Relaxed point defects in BP (P63mc)

Each is one defect in a periodic cell, named by the atoms that it adds and removes. Nearby atoms may have rearranged, and its site needn't be the most stable one. Unless it was free, the lattice is the bulk crystal's, which may come from another functional.

B in place of one P atom (B71P69, charge -2), relaxed in r2SCAN+rVV10:
140
Lattice="9.5617 5.5204 -5.2889 3.1872 11.0409 5.2889 11.1553 -2.7602 5.2889" pbc="T T T"
P 7.984 4.649 -3.305
P 11.139 4.65 -3.306
B 9.559 7.36 -3.315
B 6.391 3.694 -2.653
B 9.562 3.692 -2.654
B 8.095 6.515 -2.695
B 11.03 6.516 -2.695
P 6.381 3.688 -0.672
P 9.562 3.688 -0.674
P 12.742 3.689 -0.671
P 15.942 3.685 -0.662
P 14.336 6.445 -0.671
P 7.991 6.454 -0.706
P 11.133 6.455 -0.706
P 9.563 9.176 -0.705
P 12.744 9.199 -0.674
P 11.155 11.954 -0.671
P 1.563 0.939 -0.641
B 3.178 1.84 0.005
B 6.373 1.846 -0.002
B 9.561 1.848 -0.001
B 12.747 1.847 -0.001
B 4.78 4.602 -0.004
B 7.971 4.618 -0.008
B 11.151 4.619 -0.007
B 14.34 4.603 -0.003
B 17.538 4.6 0.005
B 6.389 7.358 -0.008
B 9.561 7.363 0.014
B 12.734 7.358 -0.009
B 15.936 7.359 -0.003
B 7.979 10.112 -0.007
B 11.144 10.113 -0.008
B 14.339 10.121 -0.004
B 12.746 12.884 -0.003
P 4.774 -0.913 1.98
P 3.139 1.833 1.984
P 6.37 1.841 1.978
P 9.565 1.841 1.981
P 12.745 1.841 1.981
P 15.941 1.845 1.979
P 1.562 4.565 1.984
P 4.775 4.599 1.976
P 7.969 4.605 1.973
P 11.156 4.605 1.973
P 14.349 4.601 1.977
P 17.578 4.592 1.984
P 19.157 7.324 1.985
P 6.378 7.361 1.973
P 9.562 7.363 1.978
P 12.747 7.36 1.972
P 15.943 7.358 1.977
P 7.971 10.122 1.974
P 11.153 10.121 1.972
P 14.344 10.123 1.977
P 17.536 10.116 1.979
P 9.564 12.889 1.977
P 12.749 12.891 1.976
P 15.934 12.891 1.979
B 4.763 0.932 2.637
B 7.967 0.924 2.646
B 14.345 0.923 2.645
B 3.181 3.679 2.634
B 6.375 3.684 2.641
B 9.563 3.683 2.645
B 12.75 3.684 2.645
B 15.955 3.691 2.636
B 20.718 6.297 2.596
B 4.783 6.441 2.641
B 7.97 6.443 2.648
B 11.155 6.443 2.647
B 14.343 6.444 2.641
B 17.538 6.438 2.636
B 6.377 9.202 2.645
B 9.562 9.202 2.648
B 12.748 9.202 2.641
B 15.938 9.2 2.642
B 19.126 9.181 2.638
B 7.971 11.963 2.645
B 11.157 11.963 2.641
B 14.342 11.965 2.641
B 17.527 11.961 2.642
B 15.919 14.736 2.637
B 11.155 0.92 2.661
P 9.593 -1.822 4.648
P 7.974 0.917 4.626
P 11.156 0.883 4.649
P 14.338 0.918 4.625
P 6.376 3.68 4.622
P 9.564 3.672 4.625
P 12.75 3.672 4.626
P 15.945 3.682 4.617
P 4.78 6.442 4.621
P 7.968 6.441 4.624
P 11.156 6.439 4.624
P 14.345 6.44 4.622
P 17.536 6.438 4.616
P 3.188 9.208 4.625
P 6.368 9.208 4.625
P 9.561 9.203 4.624
P 12.749 9.201 4.622
P 15.937 9.2 4.622
P 19.127 9.193 4.618
P 7.962 11.967 4.625
P 11.156 11.964 4.621
P 14.342 11.963 4.622
P 17.529 11.961 4.622
P 20.724 11.965 4.626
B 9.568 1.834 5.295
B 12.742 1.834 5.295
B 7.97 4.601 5.289
B 11.156 4.599 5.29
B 14.344 4.599 5.287
B 6.374 7.365 5.289
B 9.561 7.363 5.292
B 12.749 7.361 5.291
B 15.94 7.359 5.289
B 4.778 10.132 5.294
B 7.966 10.125 5.29
B 11.155 10.124 5.291
B 14.342 10.123 5.291
B 17.532 10.12 5.288
B 20.717 10.121 5.286
B 19.123 12.883 5.288
B 22.312 12.892 5.294
B 11.154 -0.92 5.426
P 11.157 4.594 7.269
P 14.34 4.597 7.267
P 9.562 7.362 7.271
P 12.749 7.365 7.271
P 15.937 7.366 7.269
P 11.158 10.121 7.271
P 14.342 10.122 7.272
P 17.527 10.12 7.269
B 12.749 3.662 7.926
B 11.157 6.438 7.936
B 14.344 6.44 7.935
B 9.559 9.206 7.936
B 12.75 9.203 7.95
B 15.935 9.203 7.949
